Relaxed point defects in ZrTa3C4 (C2/m)

Each is one defect in a periodic cell, named by the atoms that it adds and removes. Nearby atoms may have rearranged, and its site needn't be the most stable one. Unless it was free, the lattice is the bulk crystal's, which may come from another functional.

One interstitial H atom (C8HTa6Zr2), relaxed in r2SCAN with the lattice free:
17
Lattice="5.3221 1.6019 0.023 -0.0038 6.4201 0.0053 4.3789 -1.6031 5.5006" pbc="T T T"
Zr 0.044 3.244 0.013
Zr 0.058 6.351 0.022
C 3.816 6.407 0.742
C 3.793 3.201 0.818
Ta 2.41 1.573 1.395
Ta 2.405 4.836 1.404
C 6.285 1.588 2.106
C 6.317 4.805 2.135
Ta 4.888 3.192 2.795
Ta 4.836 6.401 2.771
C 3.394 1.595 3.399
C 3.395 4.803 3.403
Ta 7.198 1.601 4.011
Ta 7.296 4.805 4.13
C 5.889 -0.01 4.786
C 5.904 3.196 4.803
H 8.681 1.579 5.305
